Relaxed crystal structures

Cu4SnS4 (Pnma), relaxed in r2SCAN:
{"group": "Pnma", "cell": {"a": 13.453, "b": 7.608, "c": 6.429}, "sites": [["Cu", "4c", 0.0742, 0.25, 0.0997], ["Cu", "4c", 0.1663, 0.25, 0.435], ["Cu", "8d", 0.1664, 0.5132, 0.8849], ["Sn", "4c", 0.418, 0.25, 0.8865], ["S", "4c", 0.0904, 0.25, 0.7483], ["S", "4c", 0.419, 0.25, 0.2694], ["S", "8d", 0.1755, 0.0018, 0.2428]]}

Cu4SiS4 (Pnma), relaxed in r2SCAN:
{"group": "Pnma", "cell": {"a": 13.036, "b": 7.309, "c": 6.224}, "sites": [["Cu", "4c", 0.0649, 0.25, 0.1076], ["Cu", "4c", 0.1637, 0.25, 0.4435], ["Cu", "8d", 0.1659, 0.5135, 0.8807], ["Si", "4c", 0.4132, 0.25, 0.872], ["S", "4c", 0.0683, 0.25, 0.7476], ["S", "4c", 0.4135, 0.25, 0.216], ["S", "8d", 0.1696, 0.9837, 0.2476]]}

Cu4SiTe4 (Pnma), relaxed in r2SCAN:
{"group": "Pnma", "cell": {"a": 14.694, "b": 8.354, "c": 7.043}, "sites": [["Cu", "4c", 0.0803, 0.25, 0.0957], ["Cu", "4c", 0.1399, 0.25, 0.41], ["Cu", "8d", 0.1517, 0.4987, 0.8926], ["Si", "4c", 0.4102, 0.25, 0.8856], ["Te", "4c", 0.0736, 0.25, 0.7382], ["Te", "4c", 0.4203, 0.25, 0.2513], ["Te", "8d", 0.1815, 0.9873, 0.2522]]}

LiCu3SiTe4 (Pnma), relaxed in r2SCAN:
{"group": "Pnma", "cell": {"a": 14.812, "b": 8.386, "c": 7.144}, "sites": [["Li", "4c", 0.0654, 0.25, 0.0975], ["Cu", "4c", 0.1466, 0.25, 0.4025], ["Cu", "8d", 0.1617, 0.5012, 0.8679], ["Si", "4c", 0.4134, 0.25, 0.8663], ["Te", "4c", 0.0811, 0.25, 0.7275], ["Te", "4c", 0.4061, 0.25, 0.2208], ["Te", "8d", 0.175, 0.9884, 0.2303]]}

LiCu3SiSe4 (Pnma), relaxed in r2SCAN:
{"group": "Pnma", "cell": {"a": 13.598, "b": 7.832, "c": 6.476}, "sites": [["Cu", "4c", 0.0779, 0.25, 0.1286], ["Li", "4c", 0.2147, 0.25, 0.5091], ["Cu", "8d", 0.1545, 0.5006, 0.8737], ["Si", "4c", 0.4105, 0.25, 0.8689], ["Se", "4c", 0.0684, 0.25, 0.753], ["Se", "4c", 0.4157, 0.25, 0.2244], ["Se", "8d", 0.174, 0.9858, 0.245]]}

Li2Cu2SiTe4 (Pnma), relaxed in r2SCAN:
{"group": "Pnma", "cell": {"a": 14.744, "b": 8.659, "c": 7.019}, "sites": [["Li", "4c", 0.0727, 0.25, 0.1321], ["Li", "4c", 0.2284, 0.25, 0.4855], ["Cu", "8d", 0.1606, 0.5, 0.855], ["Si", "4c", 0.4121, 0.25, 0.8568], ["Te", "4c", 0.0781, 0.25, 0.7405], ["Te", "4c", 0.4037, 0.25, 0.2183], ["Te", "8d", 0.1732, 0.983, 0.2251]]}

LiCu2MgAlTe4 (Pnma), relaxed in r2SCAN:
{"group": "Pnma", "cell": {"a": 15.121, "b": 8.631, "c": 7.128}, "sites": [["Mg", "4c", 0.076, 0.25, 0.1257], ["Li", "4c", 0.2366, 0.25, 0.4938], ["Cu", "8d", 0.1602, 0.4985, 0.8691], ["Al", "4c", 0.4162, 0.25, 0.8664], ["Te", "4c", 0.0835, 0.25, 0.7342], ["Te", "4c", 0.4063, 0.25, 0.2351], ["Te", "8d", 0.1748, 0.9881, 0.2357]]}

LiCu2BeAlTe4 (Pnma), relaxed in r2SCAN:
{"group": "Pnma", "cell": {"a": 14.614, "b": 8.288, "c": 6.918}, "sites": [["Al", "4c", 0.0826, 0.25, 0.1223], ["Li", "4c", 0.2383, 0.25, 0.5188], ["Cu", "8d", 0.1542, 0.4966, 0.8934], ["Be", "4c", 0.4192, 0.25, 0.8798], ["Te", "4c", 0.0758, 0.25, 0.7397], ["Te", "4c", 0.4163, 0.25, 0.2384], ["Te", "8d", 0.1697, 0.989, 0.2665]]}

LiCu2BeAlTe4 (Pnma), relaxed in r2SCAN:
{"group": "Pnma", "cell": {"a": 14.738, "b": 8.363, "c": 7.006}, "sites": [["Be", "4c", 0.0783, 0.25, 0.135], ["Li", "4c", 0.2314, 0.25, 0.5325], ["Cu", "8d", 0.165, 0.5121, 0.8737], ["Al", "4c", 0.4211, 0.25, 0.8715], ["Te", "4c", 0.0826, 0.25, 0.7819], ["Te", "4c", 0.4242, 0.25, 0.2471], ["Te", "8d", 0.168, 0.0059, 0.2474]]}

Li2Cu2SiTe3Se (Pnma), relaxed in r2SCAN:
{"group": "Pnma", "cell": {"a": 14.646, "b": 8.495, "c": 6.831}, "sites": [["Li", "4c", 0.0563, 0.25, 0.1476], ["Li", "4c", 0.2262, 0.25, 0.4877], ["Cu", "8d", 0.1588, 0.5074, 0.8405], ["Si", "4c", 0.409, 0.25, 0.8713], ["Te", "4c", 0.0737, 0.25, 0.7411], ["Se", "4c", 0.3987, 0.25, 0.2082], ["Te", "8d", 0.1715, 0.9863, 0.2222]]}

LiCu3SiTe2Se2 (Pnma), relaxed in r2SCAN:
{"group": "Pnma", "cell": {"a": 14.053, "b": 8.201, "c": 6.703}, "sites": [["Cu", "4c", 0.0708, 0.25, 0.1159], ["Li", "4c", 0.2174, 0.25, 0.5134], ["Cu", "8d", 0.1513, 0.5033, 0.8539], ["Si", "4c", 0.4215, 0.25, 0.8799], ["Se", "4c", 0.0731, 0.25, 0.7498], ["Se", "4c", 0.4168, 0.25, 0.2266], ["Te", "8d", 0.1695, 0.992, 0.2379]]}

Li2Al2SiAs4 (Pnma), relaxed in r2SCAN:
{"group": "Pnma", "cell": {"a": 13.943, "b": 8.157, "c": 6.552}, "sites": [["Li", "4c", 0.0706, 0.25, 0.1512], ["Li", "4c", 0.2052, 0.25, 0.4825], ["Al", "8d", 0.16, 0.4972, 0.8387], ["Si", "4c", 0.4053, 0.25, 0.8425], ["As", "4c", 0.0692, 0.25, 0.7508], ["As", "4c", 0.4064, 0.25, 0.202], ["As", "8d", 0.1722, 0.9856, 0.2179]]}

Li2Cu2SiTe3Se (Pnma), relaxed in r2SCAN:
{"group": "Pnma", "cell": {"a": 14.241, "b": 8.509, "c": 6.984}, "sites": [["Li", "4c", 0.0696, 0.25, 0.1046], ["Li", "4c", 0.2155, 0.25, 0.4924], ["Cu", "8d", 0.1582, 0.4941, 0.8436], ["Si", "4c", 0.4218, 0.25, 0.8446], ["Se", "4c", 0.0781, 0.25, 0.7442], ["Te", "4c", 0.4057, 0.25, 0.2053], ["Te", "8d", 0.1695, 0.9844, 0.2152]]}

Li2Cu2SiTe4 (Pnma), relaxed in r2SCAN:
{"group": "Pnma", "cell": {"a": 14.744, "b": 8.426, "c": 7.111}, "sites": [["Si", "4c", 0.0946, 0.25, 0.105], ["Li", "4c", 0.2596, 0.25, 0.5426], ["Cu", "8d", 0.1469, 0.4907, 0.9202], ["Li", "4c", 0.4214, 0.25, 0.9], ["Te", "4c", 0.0924, 0.25, 0.7369], ["Te", "4c", 0.4292, 0.25, 0.2917], ["Te", "8d", 0.1761, 0.0154, 0.2784]]}

Li2Cu2SiTe3Se (Pnma), relaxed in r2SCAN:
{"group": "Pnma", "cell": {"a": 14.533, "b": 8.389, "c": 6.952}, "sites": [["Li", "4a", 0, 0, 0], ["Li", "4c", 0.1013, 0.25, 0.4189], ["Cu", "8d", 0.1616, 0.4995, 0.8377], ["Si", "4c", 0.4105, 0.25, 0.8342], ["Se", "4c", 0.0618, 0.25, 0.7821], ["Te", "4c", 0.4144, 0.25, 0.2], ["Te", "8d", 0.1731, 0.5065, 0.2106]]}

Li2Cu2SiTe3Se (Cm), relaxed in r2SCAN:
{"group": "Cm", "cell": {"a": 8.364, "b": 8.449, "c": 5.945, "beta": 92}, "sites": [["Si", "2a", 0.012, 0, 0.01], ["Cu", "4b", 0.2563, 0.2467, 0.4911], ["Li", "2a", 0.4749, 0, 0.0054], ["Li", "2a", 0.4945, 0, 0.4903], ["Se", "2a", 0.2351, 0, 0.2568], ["Te", "2a", 0.7637, 0, 0.2441], ["Te", "4b", 0.0135, 0.2396, 0.7528]]}

Li2Cu2SiTe3Se (Pmn21), relaxed in r2SCAN:
{"group": "Pmn2_1", "cell": {"a": 8.355, "b": 7.209, "c": 6.937}, "sites": [["Li", "2a", 0, 0.8766, 0], ["Li", "2a", 0, 0.5063, 0.1256], ["Cu", "4b", 0.2669, 0.3211, -0.0292], ["Si", "2a", 0, 0.1581, 0.4694], ["Se", "2a", 0, 0.8518, 0.3664], ["Te", "2a", 0, 0.1979, 0.8312], ["Te", "4b", 0.2443, 0.3337, 0.3463]]}
